Relaxed structures from a DFT study of C at the Σ5 (210)[001] symmetric tilt grain boundary in bcc Mo

They can include metastable forms and reference structures, such as a clean host or a free molecule. Learned potentials proposed many of the starting structures, and made any amorphous part.

A periodic cell (CMo146), relaxed in r2SCAN with the first 21 atoms held:
147
Lattice="12.6031 0 0 0 7.0453 0 0 0 26.1918" pbc="T T T"
Mo 9.452 1.679 0
Mo 4.401 1.765 0.131
Mo 6.965 1.769 0.29
Mo 2.405 4.184 1.033
Mo 5.536 4.225 1.046
Mo 8.645 4.182 1.039
Mo 11.814 4.15 1.012
Mo 0.781 6.439 1.406
Mo 10.29 6.401 1.434
Mo 7.126 6.347 1.508
Mo 3.927 6.376 1.476
Mo 11.779 6.347 24.684
Mo 2.375 6.376 24.716
Mo 5.52 6.439 24.786
Mo 8.614 6.401 24.758
Mo 0.765 4.225 25.146
Mo 3.897 4.184 25.158
Mo 7.091 4.15 25.18
Mo 10.26 4.182 25.152
Mo 11.94 1.769 25.902
Mo 1.901 1.765 26.061
Mo 11.82 1.437 2.28
Mo 2.424 1.425 2.368
Mo 8.666 1.41 2.45
Mo 5.532 1.404 2.477
Mo 0.809 3.552 3.038
Mo 10.246 3.551 3.049
Mo 7.097 3.547 3.081
Mo 3.972 3.555 3.063
Mo 2.37 5.691 3.696
Mo 5.527 5.68 3.721
Mo 8.689 5.681 3.716
Mo 11.835 5.694 3.671
Mo 0.796 0.727 4.41
Mo 3.941 0.727 4.435
Mo 10.27 0.723 4.427
Mo 7.108 0.725 4.451
Mo 2.368 2.868 5.137
Mo 11.83 2.868 5.131
Mo 5.524 2.874 5.17
Mo 8.685 2.865 5.163
Mo 0.794 4.975 5.819
Mo 3.943 4.983 5.828
Mo 7.108 4.983 5.838
Mo 10.262 4.974 5.826
Mo 2.358 0.047 6.531
Mo 5.521 0.05 6.542
Mo 8.694 0.044 6.548
Mo 11.83 0.04 6.536
Mo 0.792 2.156 7.252
Mo 3.94 2.159 7.251
Mo 7.104 2.157 7.256
Mo 10.258 2.154 7.258
Mo 2.367 4.265 7.919
Mo 5.524 4.269 7.92
Mo 8.683 4.263 7.931
Mo 11.828 4.259 7.955
Mo 0.784 6.402 8.649
Mo 3.937 6.417 8.63
Mo 7.107 6.417 8.636
Mo 10.262 6.402 8.655
Mo 11.824 1.426 9.404
Mo 2.359 1.456 9.371
Mo 5.519 1.477 9.382
Mo 8.683 1.456 9.38
Mo 0.8 3.568 10.04
Mo 3.953 3.589 10.023
Mo 7.08 3.588 10.026
Mo 10.236 3.569 10.044
Mo 2.384 5.716 10.633
Mo 8.654 5.713 10.636
Mo 5.52 5.753 10.598
Mo 11.823 5.672 10.809
Mo 0.752 0.679 11.65
Mo 3.904 0.791 11.604
Mo 7.128 0.788 11.61
Mo 10.281 0.679 11.654
Mo 2.383 2.945 12.072
Mo 8.644 2.949 12.075
Mo 11.815 2.938 12.079
Mo 5.514 2.95 12.084
Mo 4.179 5.386 12.79
Mo 6.856 5.383 12.794
Mo 1.708 5.414 13.104
Mo 9.329 5.428 13.105
Mo 11.818 5.264 13.387
Mo 0.776 2.841 14.135
Mo 3.912 2.82 14.139
Mo 7.108 2.818 14.143
Mo 10.241 2.844 14.136
C 5.511 4.354 14.234
Mo 2.409 0.614 14.528
Mo 5.506 0.623 14.46
Mo 8.603 0.617 14.538
Mo 11.805 0.694 14.573
Mo 3.971 5.56 15.416
Mo 7.043 5.56 15.42
Mo 0.789 5.627 15.548
Mo 10.222 5.626 15.551
Mo 5.504 3.425 16.238
Mo 2.344 3.482 16.167
Mo 8.663 3.481 16.175
Mo 11.805 3.496 16.169
Mo 3.929 1.316 16.793
Mo 7.081 1.316 16.8
Mo 0.776 1.36 16.804
Mo 10.226 1.357 16.812
Mo 2.364 6.32 17.527
Mo 5.505 6.309 17.519
Mo 8.643 6.32 17.538
Mo 11.804 6.328 17.533
Mo 0.78 4.182 18.254
Mo 3.926 4.18 18.261
Mo 7.083 4.18 18.27
Mo 10.224 4.183 18.261
Mo 2.359 2.077 18.933
Mo 8.643 2.077 18.942
Mo 11.8 2.078 18.934
Mo 5.503 2.06 18.96
Mo 0.784 7.021 19.635
Mo 3.934 7.014 19.649
Mo 10.212 7.018 19.645
Mo 7.071 7.015 19.666
Mo 11.8 4.92 20.342
Mo 2.356 4.916 20.358
Mo 5.503 4.909 20.367
Mo 8.645 4.912 20.372
Mo 0.775 2.813 21.015
Mo 10.217 2.811 21.031
Mo 3.927 2.809 21.053
Mo 7.069 2.808 21.075
Mo 2.36 0.675 21.749
Mo 11.797 0.675 21.738
Mo 5.502 0.672 21.784
Mo 8.635 0.673 21.767
Mo 0.776 5.637 22.458
Mo 3.928 5.647 22.492
Mo 10.219 5.639 22.473
Mo 7.069 5.653 22.522
Mo 2.331 3.518 23.13
Mo 11.813 3.514 23.112
Mo 5.492 3.515 23.16
Mo 8.662 3.513 23.152
Mo 0.771 1.374 23.716
Mo 10.238 1.384 23.744
Mo 3.875 1.395 23.823
Mo 7.08 1.412 23.915

A periodic cell (CMo146), relaxed in r2SCAN with the first 21 atoms held:
147
Lattice="12.6031 0 0 0 7.0453 0 0 0 26.1918" pbc="T T T"
Mo 9.452 1.679 0
Mo 4.401 1.765 0.131
Mo 6.965 1.769 0.29
Mo 2.405 4.184 1.033
Mo 5.536 4.225 1.046
Mo 8.645 4.182 1.039
Mo 11.814 4.15 1.012
Mo 0.781 6.439 1.406
Mo 10.29 6.401 1.434
Mo 7.126 6.347 1.508
Mo 3.927 6.376 1.476
Mo 11.779 6.347 24.684
Mo 2.375 6.376 24.716
Mo 5.52 6.439 24.786
Mo 8.614 6.401 24.758
Mo 0.765 4.225 25.146
Mo 3.897 4.184 25.158
Mo 7.091 4.15 25.18
Mo 10.26 4.182 25.152
Mo 11.94 1.769 25.902
Mo 1.901 1.765 26.061
Mo 11.819 1.433 2.273
Mo 2.429 1.422 2.368
Mo 5.532 1.403 2.483
Mo 8.661 1.407 2.45
Mo 0.813 3.546 3.028
Mo 10.242 3.544 3.041
Mo 7.094 3.546 3.088
Mo 3.975 3.554 3.07
Mo 2.379 5.687 3.696
Mo 5.529 5.678 3.737
Mo 8.682 5.676 3.717
Mo 11.835 5.689 3.655
Mo 0.802 0.722 4.399
Mo 3.947 0.723 4.446
Mo 10.265 0.717 4.417
Mo 7.103 0.722 4.462
Mo 2.376 2.862 5.137
Mo 11.83 2.863 5.106
Mo 5.525 2.868 5.194
Mo 8.678 2.861 5.162
Mo 0.803 4.972 5.805
Mo 3.951 4.976 5.841
Mo 10.255 4.97 5.812
Mo 7.1 4.976 5.852
Mo 2.375 0.041 6.531
Mo 8.678 0.039 6.546
Mo 11.831 0.043 6.5
Mo 5.522 0.037 6.578
Mo 10.253 2.15 7.24
Mo 0.798 2.151 7.232
Mo 3.945 2.151 7.268
Mo 7.098 2.151 7.275
Mo 2.373 4.258 7.92
Mo 8.678 4.258 7.93
Mo 11.829 4.261 7.89
Mo 5.524 4.256 7.985
Mo 0.802 6.407 8.614
Mo 10.245 6.407 8.62
Mo 3.954 6.398 8.665
Mo 7.09 6.399 8.671
Mo 2.376 1.448 9.369
Mo 5.52 1.422 9.428
Mo 8.668 1.45 9.377
Mo 11.824 1.466 9.359
Mo 0.777 3.58 10.01
Mo 10.258 3.579 10.014
Mo 3.933 3.564 10.053
Mo 7.104 3.565 10.059
Mo 2.349 5.707 10.633
Mo 8.692 5.708 10.637
Mo 11.822 5.743 10.585
Mo 5.521 5.665 10.824
Mo 0.827 0.781 11.593
Mo 10.218 0.78 11.595
Mo 3.979 0.666 11.659
Mo 7.056 0.666 11.664
Mo 2.342 2.936 12.068
Mo 5.516 2.929 12.088
Mo 8.69 2.926 12.073
Mo 11.818 2.938 12.075
Mo 0.548 5.377 12.781
Mo 10.473 5.365 12.78
Mo 3.021 5.399 13.106
Mo 8 5.39 13.107
Mo 5.511 5.257 13.405
Mo 0.809 2.811 14.132
Mo 3.943 2.83 14.14
Mo 7.078 2.827 14.144
Mo 10.216 2.808 14.136
C 11.812 4.345 14.221
Mo 11.808 0.61 14.445
Mo 2.305 0.602 14.528
Mo 8.71 0.598 14.538
Mo 5.508 0.687 14.591
Mo 10.269 5.55 15.407
Mo 0.745 5.551 15.407
Mo 3.926 5.619 15.558
Mo 7.091 5.619 15.559
Mo 11.806 3.418 16.225
Mo 2.368 3.474 16.167
Mo 5.505 3.486 16.183
Mo 8.643 3.472 16.173
Mo 0.784 1.311 16.777
Mo 7.078 1.349 16.827
Mo 10.223 1.308 16.784
Mo 3.933 1.351 16.822
Mo 2.349 6.314 17.529
Mo 8.66 6.31 17.537
Mo 11.805 6.305 17.497
Mo 5.507 6.316 17.555
Mo 0.786 4.175 18.241
Mo 10.221 4.175 18.248
Mo 3.933 4.176 18.273
Mo 7.08 4.173 18.282
Mo 2.353 2.071 18.933
Mo 8.651 2.069 18.943
Mo 11.801 2.054 18.937
Mo 5.505 2.071 18.959
Mo 0.778 7.01 19.624
Mo 10.22 7.008 19.634
Mo 3.929 7.014 19.661
Mo 7.079 7.013 19.677
Mo 11.802 4.91 20.331
Mo 2.356 4.911 20.358
Mo 5.505 4.907 20.377
Mo 8.649 4.905 20.371
Mo 0.773 2.805 21.01
Mo 10.221 2.805 21.027
Mo 3.925 2.806 21.057
Mo 7.074 2.803 21.08
Mo 2.356 0.67 21.75
Mo 11.8 0.666 21.735
Mo 5.503 0.671 21.788
Mo 8.641 0.668 21.767
Mo 0.775 5.633 22.454
Mo 3.926 5.642 22.494
Mo 7.074 5.648 22.524
Mo 10.223 5.635 22.471
Mo 2.33 3.515 23.13
Mo 11.813 3.511 23.106
Mo 5.492 3.51 23.168
Mo 8.665 3.509 23.153
Mo 0.77 1.371 23.715
Mo 10.24 1.381 23.743
Mo 3.875 1.393 23.825
Mo 7.084 1.409 23.917

A periodic cell (CMo146), relaxed in r2SCAN with the first 21 atoms held:
147
Lattice="12.6031 0 0 0 7.0453 0 0 0 26.1918" pbc="T T T"
Mo 9.452 1.679 0
Mo 4.401 1.765 0.131
Mo 6.965 1.769 0.29
Mo 2.405 4.184 1.033
Mo 5.536 4.225 1.046
Mo 8.645 4.182 1.039
Mo 11.814 4.15 1.012
Mo 0.781 6.439 1.406
Mo 10.29 6.401 1.434
Mo 7.126 6.347 1.508
Mo 3.927 6.376 1.476
Mo 11.779 6.347 24.684
Mo 2.375 6.376 24.716
Mo 5.52 6.439 24.786
Mo 8.614 6.401 24.758
Mo 0.765 4.225 25.146
Mo 3.897 4.184 25.158
Mo 7.091 4.15 25.18
Mo 10.26 4.182 25.152
Mo 11.94 1.769 25.902
Mo 1.901 1.765 26.061
Mo 11.815 1.411 2.278
Mo 2.422 1.397 2.365
Mo 8.664 1.382 2.45
Mo 5.531 1.375 2.477
Mo 0.809 3.511 3.026
Mo 10.242 3.516 3.045
Mo 3.972 3.521 3.061
Mo 7.094 3.51 3.081
Mo 2.372 5.647 3.697
Mo 5.527 5.637 3.734
Mo 8.683 5.638 3.721
Mo 11.832 5.651 3.67
Mo 0.795 0.674 4.408
Mo 3.941 0.675 4.438
Mo 10.265 0.668 4.425
Mo 7.106 0.673 4.458
Mo 2.367 2.81 5.134
Mo 11.826 2.806 5.117
Mo 5.524 2.812 5.178
Mo 8.68 2.808 5.166
Mo 0.795 4.908 5.811
Mo 3.943 4.919 5.839
Mo 7.102 4.915 5.846
Mo 10.255 4.908 5.833
Mo 2.359 7.018 6.531
Mo 11.826 7.013 6.525
Mo 5.524 7.019 6.557
Mo 8.683 7.011 6.559
Mo 0.789 2.075 7.242
Mo 10.253 2.058 7.239
Mo 3.94 2.077 7.251
Mo 7.102 2.074 7.266
Mo 2.365 4.18 7.919
Mo 5.521 4.18 7.939
Mo 8.67 4.179 7.942
Mo 11.83 4.178 7.922
Mo 0.784 6.316 8.647
Mo 3.941 6.325 8.653
Mo 7.104 6.32 8.671
Mo 10.249 6.308 8.679
Mo 8.668 1.315 9.407
Mo 11.824 1.314 9.392
Mo 2.363 1.354 9.372
Mo 5.514 1.357 9.388
Mo 10.243 3.423 9.957
Mo 0.797 3.477 10.013
Mo 3.936 3.494 10.02
Mo 7.08 3.48 10.028
Mo 2.352 5.623 10.634
Mo 5.523 5.624 10.645
Mo 8.707 5.558 10.78
Mo 11.781 5.555 10.772
Mo 0.733 0.615 11.65
Mo 3.935 0.691 11.617
Mo 7.14 0.61 11.667
Mo 10.239 0.618 11.735
C 10.239 4.353 11.96
Mo 2.367 2.839 12.054
Mo 5.505 2.84 12.056
Mo 8.643 2.816 12.056
Mo 11.837 2.817 12.051
Mo 3.932 5.263 12.799
Mo 1.441 5.418 13.081
Mo 6.423 5.416 13.094
Mo 8.894 5.379 13.405
Mo 11.57 5.385 13.399
Mo 0.762 2.947 14.116
Mo 3.934 2.937 14.11
Mo 7.106 2.942 14.121
Mo 10.235 2.947 14.111
Mo 2.398 0.675 14.533
Mo 5.473 0.678 14.542
Mo 8.622 0.787 14.593
Mo 11.846 0.787 14.584
Mo 3.937 5.671 15.379
Mo 0.765 5.714 15.551
Mo 7.1 5.713 15.563
Mo 10.232 5.749 15.598
Mo 2.348 3.57 16.14
Mo 5.515 3.567 16.151
Mo 8.667 3.586 16.176
Mo 11.792 3.588 16.166
Mo 3.933 1.426 16.781
Mo 0.788 1.458 16.807
Mo 7.072 1.454 16.827
Mo 10.228 1.474 16.817
Mo 2.368 6.403 17.527
Mo 5.498 6.402 17.543
Mo 8.646 6.414 17.57
Mo 11.814 6.416 17.557
Mo 3.934 4.26 18.227
Mo 0.784 4.264 18.254
Mo 7.077 4.262 18.282
Mo 10.228 4.267 18.28
Mo 2.359 2.155 18.924
Mo 5.501 2.154 18.94
Mo 11.804 2.157 18.936
Mo 8.645 2.156 18.951
Mo 0.789 0.046 19.636
Mo 3.935 0.039 19.639
Mo 7.066 0.045 19.677
Mo 10.219 0.047 19.659
Mo 2.361 4.979 20.352
Mo 5.501 4.973 20.373
Mo 8.645 4.977 20.378
Mo 11.805 4.982 20.354
Mo 0.779 2.869 21.013
Mo 3.927 2.867 21.039
Mo 10.22 2.869 21.039
Mo 7.069 2.865 21.076
Mo 2.361 0.726 21.747
Mo 11.8 0.724 21.741
Mo 5.499 0.726 21.781
Mo 8.634 0.723 21.776
Mo 0.78 5.68 22.461
Mo 3.929 5.689 22.49
Mo 7.067 5.694 22.526
Mo 10.22 5.68 22.486
Mo 8.661 3.549 23.15
Mo 11.815 3.547 23.11
Mo 2.334 3.556 23.122
Mo 5.492 3.551 23.154
Mo 0.772 1.403 23.713
Mo 10.24 1.412 23.745
Mo 3.874 1.424 23.819
Mo 7.078 1.437 23.916

A periodic cell (CMo146), relaxed in r2SCAN with the first 21 atoms held:
147
Lattice="12.6031 0 0 0 7.0453 0 0 0 26.1918" pbc="T T T"
Mo 9.452 1.679 0
Mo 4.401 1.765 0.131
Mo 6.965 1.769 0.29
Mo 2.405 4.184 1.033
Mo 5.536 4.225 1.046
Mo 8.645 4.182 1.039
Mo 11.814 4.15 1.012
Mo 0.781 6.439 1.406
Mo 10.29 6.401 1.434
Mo 7.126 6.347 1.508
Mo 3.927 6.376 1.476
Mo 11.779 6.347 24.684
Mo 2.375 6.376 24.716
Mo 5.52 6.439 24.786
Mo 8.614 6.401 24.758
Mo 0.765 4.225 25.146
Mo 3.897 4.184 25.158
Mo 7.091 4.15 25.18
Mo 10.26 4.182 25.152
Mo 11.94 1.769 25.902
Mo 1.901 1.765 26.061
Mo 11.813 1.434 2.278
Mo 2.426 1.422 2.365
Mo 5.533 1.402 2.48
Mo 8.663 1.409 2.453
Mo 0.809 3.545 3.028
Mo 10.242 3.549 3.049
Mo 7.097 3.545 3.087
Mo 3.975 3.552 3.063
Mo 2.373 5.686 3.685
Mo 5.531 5.678 3.732
Mo 8.684 5.678 3.723
Mo 11.83 5.69 3.665
Mo 0.795 0.723 4.399
Mo 3.944 0.722 4.436
Mo 10.262 0.719 4.428
Mo 7.108 0.721 4.461
Mo 2.371 2.865 5.127
Mo 11.826 2.862 5.115
Mo 5.528 2.866 5.18
Mo 8.681 2.864 5.178
Mo 0.795 4.972 5.804
Mo 3.95 4.978 5.828
Mo 10.254 4.97 5.827
Mo 7.108 4.975 5.852
Mo 2.365 0.044 6.517
Mo 11.822 0.041 6.513
Mo 5.529 0.042 6.556
Mo 8.684 0.034 6.569
Mo 0.792 2.152 7.233
Mo 3.944 2.153 7.25
Mo 7.102 2.15 7.274
Mo 10.251 2.15 7.259
Mo 2.369 4.262 7.9
Mo 5.526 4.259 7.939
Mo 11.825 4.258 7.91
Mo 8.679 4.255 7.976
Mo 0.786 6.408 8.614
Mo 3.951 6.411 8.629
Mo 7.109 6.399 8.671
Mo 10.242 6.397 8.655
Mo 8.675 1.422 9.421
Mo 11.816 1.449 9.362
Mo 2.365 1.468 9.367
Mo 5.527 1.452 9.385
Mo 0.802 3.579 10.011
Mo 3.925 3.583 10.022
Mo 10.255 3.563 10.047
Mo 7.085 3.566 10.057
Mo 2.364 5.744 10.587
Mo 5.499 5.708 10.642
Mo 11.839 5.709 10.629
Mo 8.675 5.665 10.817
Mo 0.758 0.781 11.591
Mo 3.977 0.781 11.605
Mo 7.13 0.668 11.663
Mo 10.207 0.668 11.652
Mo 2.361 2.941 12.077
Mo 5.492 2.941 12.075
Mo 8.667 2.931 12.086
Mo 11.837 2.928 12.068
Mo 1.014 5.369 12.781
Mo 3.692 5.381 12.788
Mo 6.164 5.412 13.115
Mo 11.145 5.39 13.098
Mo 8.652 5.258 13.399
Mo 0.761 2.809 14.133
Mo 3.956 2.812 14.138
Mo 7.089 2.833 14.14
Mo 10.225 2.828 14.139
C 2.357 4.345 14.225
Mo 2.354 0.611 14.45
Mo 5.452 0.608 14.543
Mo 11.858 0.598 14.526
Mo 8.65 0.685 14.583
Mo 3.895 5.548 15.417
Mo 0.817 5.551 15.405
Mo 10.236 5.618 15.55
Mo 7.068 5.617 15.563
Mo 2.354 3.418 16.229
Mo 5.513 3.471 16.179
Mo 8.65 3.487 16.179
Mo 11.792 3.474 16.163
Mo 0.772 1.31 16.777
Mo 3.934 1.309 16.793
Mo 7.076 1.348 16.828
Mo 10.224 1.351 16.811
Mo 2.355 6.304 17.503
Mo 5.497 6.311 17.545
Mo 8.651 6.317 17.548
Mo 11.811 6.314 17.521
Mo 0.771 4.175 18.241
Mo 3.937 4.174 18.26
Mo 7.075 4.174 18.283
Mo 10.225 4.175 18.261
Mo 2.354 2.055 18.944
Mo 11.802 2.069 18.927
Mo 5.498 2.07 18.95
Mo 8.645 2.071 18.951
Mo 0.778 7.01 19.624
Mo 3.931 7.009 19.649
Mo 10.222 7.013 19.644
Mo 7.066 7.013 19.678
Mo 2.354 4.91 20.345
Mo 11.8 4.911 20.345
Mo 5.501 4.904 20.381
Mo 8.647 4.909 20.367
Mo 0.773 2.808 21.01
Mo 10.22 2.805 21.032
Mo 3.924 2.803 21.053
Mo 7.068 2.805 21.079
Mo 2.356 0.669 21.75
Mo 11.799 0.669 21.733
Mo 5.498 0.67 21.784
Mo 8.636 0.668 21.772
Mo 0.775 5.634 22.456
Mo 3.925 5.644 22.491
Mo 7.068 5.648 22.525
Mo 10.221 5.635 22.472
Mo 2.329 3.519 23.125
Mo 11.813 3.508 23.11
Mo 5.49 3.509 23.166
Mo 8.662 3.512 23.154
Mo 0.769 1.372 23.714
Mo 10.239 1.382 23.744
Mo 3.873 1.393 23.824
Mo 7.079 1.41 23.916

A periodic cell (CMo146), relaxed in r2SCAN with the first 21 atoms held:
147
Lattice="12.6031 0 0 0 7.0453 0 0 0 26.1918" pbc="T T T"
Mo 9.452 1.679 0
Mo 4.401 1.765 0.131
Mo 6.965 1.769 0.29
Mo 2.405 4.184 1.033
Mo 5.536 4.225 1.046
Mo 8.645 4.182 1.039
Mo 11.814 4.15 1.012
Mo 0.781 6.439 1.406
Mo 10.29 6.401 1.434
Mo 7.126 6.347 1.508
Mo 3.927 6.376 1.476
Mo 11.779 6.347 24.684
Mo 2.375 6.376 24.716
Mo 5.52 6.439 24.786
Mo 8.614 6.401 24.758
Mo 0.765 4.225 25.146
Mo 3.897 4.184 25.158
Mo 7.091 4.15 25.18
Mo 10.26 4.182 25.152
Mo 11.94 1.769 25.902
Mo 1.901 1.765 26.061
Mo 11.815 1.416 2.275
Mo 2.427 1.403 2.363
Mo 5.532 1.381 2.48
Mo 8.661 1.387 2.45
Mo 0.811 3.518 3.022
Mo 10.239 3.52 3.041
Mo 3.976 3.527 3.063
Mo 7.095 3.522 3.089
Mo 5.53 5.647 3.74
Mo 8.681 5.647 3.725
Mo 2.378 5.656 3.69
Mo 11.832 5.66 3.658
Mo 0.798 0.684 4.395
Mo 3.948 0.685 4.442
Mo 10.261 0.681 4.423
Mo 7.105 0.684 4.465
Mo 2.375 2.821 5.125
Mo 11.826 2.821 5.104
Mo 5.528 2.824 5.189
Mo 8.677 2.819 5.173
Mo 0.799 4.925 5.801
Mo 3.953 4.928 5.836
Mo 10.251 4.922 5.82
Mo 7.104 4.93 5.865
Mo 2.374 7.033 6.519
Mo 11.822 7.033 6.501
Mo 5.528 7.031 6.575
Mo 8.678 7.029 6.566
Mo 0.795 2.091 7.22
Mo 10.249 2.092 7.246
Mo 3.947 2.094 7.256
Mo 7.099 2.092 7.282
Mo 2.371 4.196 7.904
Mo 11.825 4.197 7.893
Mo 5.527 4.195 7.969
Mo 8.674 4.193 7.96
Mo 0.793 6.338 8.613
Mo 3.951 6.335 8.649
Mo 10.245 6.333 8.638
Mo 7.098 6.338 8.71
Mo 11.822 1.375 9.345
Mo 2.368 1.374 9.356
Mo 5.515 1.358 9.406
Mo 8.679 1.357 9.399
Mo 0.789 3.503 9.992
Mo 3.914 3.495 10.028
Mo 10.273 3.493 10.02
Mo 7.095 3.49 10.072
Mo 2.354 5.642 10.612
Mo 11.833 5.645 10.609
Mo 8.743 5.589 10.745
Mo 5.452 5.586 10.756
Mo 0.792 0.693 11.578
Mo 3.958 0.652 11.611
Mo 10.226 0.65 11.602
Mo 7.086 0.548 11.769
Mo 2.336 2.847 12.044
Mo 11.841 2.835 12.041
Mo 5.471 2.831 12.059
Mo 8.712 2.826 12.057
Mo 0.774 5.276 12.778
Mo 10.892 5.327 13.038
Mo 3.253 5.354 13.053
Mo 5.721 5.232 13.306
Mo 8.418 5.224 13.287
C 7.078 6.801 13.721
Mo 0.782 2.913 14.107
Mo 3.946 2.912 14.136
Mo 7.08 2.94 14.128
Mo 10.216 2.905 14.136
Mo 11.836 0.643 14.521
Mo 2.322 0.651 14.529
Mo 5.474 0.765 14.626
Mo 8.682 0.759 14.627
Mo 0.777 5.649 15.363
Mo 3.97 5.686 15.524
Mo 10.182 5.683 15.51
Mo 7.078 5.67 15.621
Mo 2.361 3.549 16.133
Mo 11.793 3.546 16.13
Mo 5.507 3.538 16.185
Mo 8.642 3.538 16.181
Mo 0.774 1.402 16.76
Mo 3.906 1.427 16.84
Mo 10.245 1.425 16.834
Mo 7.074 1.436 16.854
Mo 2.344 6.379 17.519
Mo 11.809 6.378 17.511
Mo 5.49 6.386 17.573
Mo 8.659 6.386 17.566
Mo 0.776 4.239 18.21
Mo 3.925 4.247 18.267
Mo 7.074 4.24 18.305
Mo 10.227 4.247 18.253
Mo 2.346 2.136 18.924
Mo 11.802 2.134 18.919
Mo 5.493 2.134 18.968
Mo 8.651 2.134 18.961
Mo 0.776 0.021 19.608
Mo 3.92 0.024 19.667
Mo 7.071 0.025 19.692
Mo 10.226 0.022 19.651
Mo 2.348 4.963 20.349
Mo 11.802 4.962 20.336
Mo 5.497 4.959 20.388
Mo 8.649 4.959 20.379
Mo 0.772 2.854 20.999
Mo 10.222 2.852 21.029
Mo 3.919 2.852 21.055
Mo 7.069 2.851 21.089
Mo 2.351 0.713 21.746
Mo 11.799 0.71 21.73
Mo 5.496 0.71 21.794
Mo 8.637 0.707 21.777
Mo 0.773 5.668 22.451
Mo 3.921 5.676 22.498
Mo 7.069 5.681 22.536
Mo 10.223 5.668 22.478
Mo 2.328 3.546 23.123
Mo 11.814 3.538 23.105
Mo 5.49 3.538 23.165
Mo 8.663 3.538 23.152
Mo 0.769 1.395 23.712
Mo 10.241 1.403 23.742
Mo 3.87 1.416 23.823
Mo 7.079 1.43 23.92

A periodic cell (CMo146), relaxed in r2SCAN with the first 21 atoms held:
147
Lattice="12.6031 0 0 0 7.0453 0 0 0 26.1918" pbc="T T T"
Mo 9.452 1.679 0
Mo 4.401 1.765 0.131
Mo 6.965 1.769 0.29
Mo 2.405 4.184 1.033
Mo 5.536 4.225 1.046
Mo 8.645 4.182 1.039
Mo 11.814 4.15 1.012
Mo 0.781 6.439 1.406
Mo 10.29 6.401 1.434
Mo 7.126 6.347 1.508
Mo 3.927 6.376 1.476
Mo 11.779 6.347 24.684
Mo 2.375 6.376 24.716
Mo 5.52 6.439 24.786
Mo 8.614 6.401 24.758
Mo 0.765 4.225 25.146
Mo 3.897 4.184 25.158
Mo 7.091 4.15 25.18
Mo 10.26 4.182 25.152
Mo 11.94 1.769 25.902
Mo 1.901 1.765 26.061
Mo 11.815 1.429 2.277
Mo 2.425 1.417 2.364
Mo 5.532 1.396 2.479
Mo 8.664 1.402 2.451
Mo 0.809 3.538 3.027
Mo 10.24 3.541 3.047
Mo 3.974 3.545 3.062
Mo 7.096 3.538 3.087
Mo 2.373 5.677 3.686
Mo 5.53 5.668 3.73
Mo 8.683 5.669 3.726
Mo 11.829 5.682 3.663
Mo 0.793 0.712 4.397
Mo 3.944 0.711 4.434
Mo 10.26 0.709 4.428
Mo 7.106 0.71 4.462
Mo 2.369 2.853 5.124
Mo 11.823 2.852 5.115
Mo 5.527 2.856 5.181
Mo 8.678 2.851 5.176
Mo 0.792 4.961 5.803
Mo 3.948 4.966 5.828
Mo 10.251 4.957 5.828
Mo 7.106 4.962 5.856
Mo 2.364 0.027 6.516
Mo 11.817 0.026 6.507
Mo 5.529 0.025 6.552
Mo 8.682 0.02 6.575
Mo 0.786 2.137 7.223
Mo 3.947 2.137 7.242
Mo 7.103 2.134 7.274
Mo 10.245 2.135 7.258
Mo 2.366 4.243 7.896
Mo 5.525 4.248 7.948
Mo 11.82 4.248 7.914
Mo 8.676 4.239 7.974
Mo 0.779 6.388 8.618
Mo 3.953 6.389 8.636
Mo 7.104 6.379 8.682
Mo 10.239 6.378 8.662
Mo 2.363 1.438 9.345
Mo 11.799 1.428 9.343
Mo 5.538 1.427 9.369
Mo 8.672 1.402 9.425
Mo 0.793 3.542 10.006
Mo 3.929 3.54 10.02
Mo 7.083 3.548 10.063
Mo 10.253 3.548 10.05
Mo 2.362 5.673 10.574
Mo 5.47 5.683 10.687
Mo 11.857 5.69 10.663
Mo 8.673 5.65 10.822
Mo 0.757 0.769 11.56
Mo 3.97 0.757 11.58
Mo 7.119 0.646 11.672
Mo 10.209 0.655 11.655
Mo 2.357 2.943 12.066
Mo 5.498 2.914 12.062
Mo 8.668 2.916 12.084
Mo 11.829 2.91 12.052
C 2.353 6.804 12.474
Mo 0.985 5.238 12.882
Mo 3.682 5.223 12.915
Mo 11.117 5.345 13.129
Mo 6.149 5.354 13.164
Mo 8.636 5.28 13.409
Mo 0.742 2.836 14.132
Mo 3.979 2.829 14.14
Mo 7.107 2.844 14.149
Mo 10.207 2.846 14.146
Mo 2.354 0.551 14.426
Mo 5.491 0.66 14.596
Mo 8.655 0.694 14.607
Mo 11.827 0.652 14.575
Mo 0.716 5.59 15.433
Mo 4.002 5.592 15.456
Mo 7.09 5.646 15.587
Mo 10.216 5.646 15.57
Mo 2.356 3.492 16.126
Mo 5.531 3.494 16.178
Mo 8.651 3.507 16.195
Mo 11.779 3.499 16.159
Mo 0.774 1.36 16.785
Mo 3.936 1.359 16.804
Mo 7.077 1.377 16.846
Mo 10.228 1.377 16.828
Mo 2.355 6.34 17.488
Mo 11.812 6.338 17.535
Mo 5.5 6.335 17.561
Mo 8.652 6.341 17.572
Mo 0.783 4.197 18.223
Mo 3.928 4.196 18.245
Mo 7.076 4.197 18.301
Mo 10.228 4.199 18.274
Mo 2.354 2.096 18.918
Mo 11.805 2.095 18.929
Mo 5.497 2.095 18.954
Mo 8.647 2.093 18.964
Mo 0.785 7.033 19.617
Mo 3.927 7.032 19.644
Mo 7.066 7.035 19.691
Mo 10.227 7.034 19.657
Mo 2.356 4.932 20.339
Mo 11.808 4.93 20.344
Mo 5.497 4.924 20.381
Mo 8.648 4.928 20.381
Mo 0.777 2.825 21.002
Mo 3.922 2.822 21.046
Mo 10.223 2.823 21.04
Mo 7.068 2.822 21.09
Mo 2.356 0.688 21.743
Mo 11.802 0.685 21.735
Mo 5.496 0.687 21.786
Mo 8.637 0.682 21.78
Mo 0.778 5.648 22.452
Mo 10.223 5.649 22.481
Mo 3.924 5.657 22.488
Mo 7.068 5.662 22.533
Mo 2.331 3.531 23.121
Mo 11.816 3.52 23.109
Mo 5.489 3.521 23.163
Mo 8.663 3.52 23.156
Mo 0.772 1.381 23.712
Mo 10.241 1.39 23.747
Mo 3.872 1.402 23.822
Mo 7.079 1.417 23.92
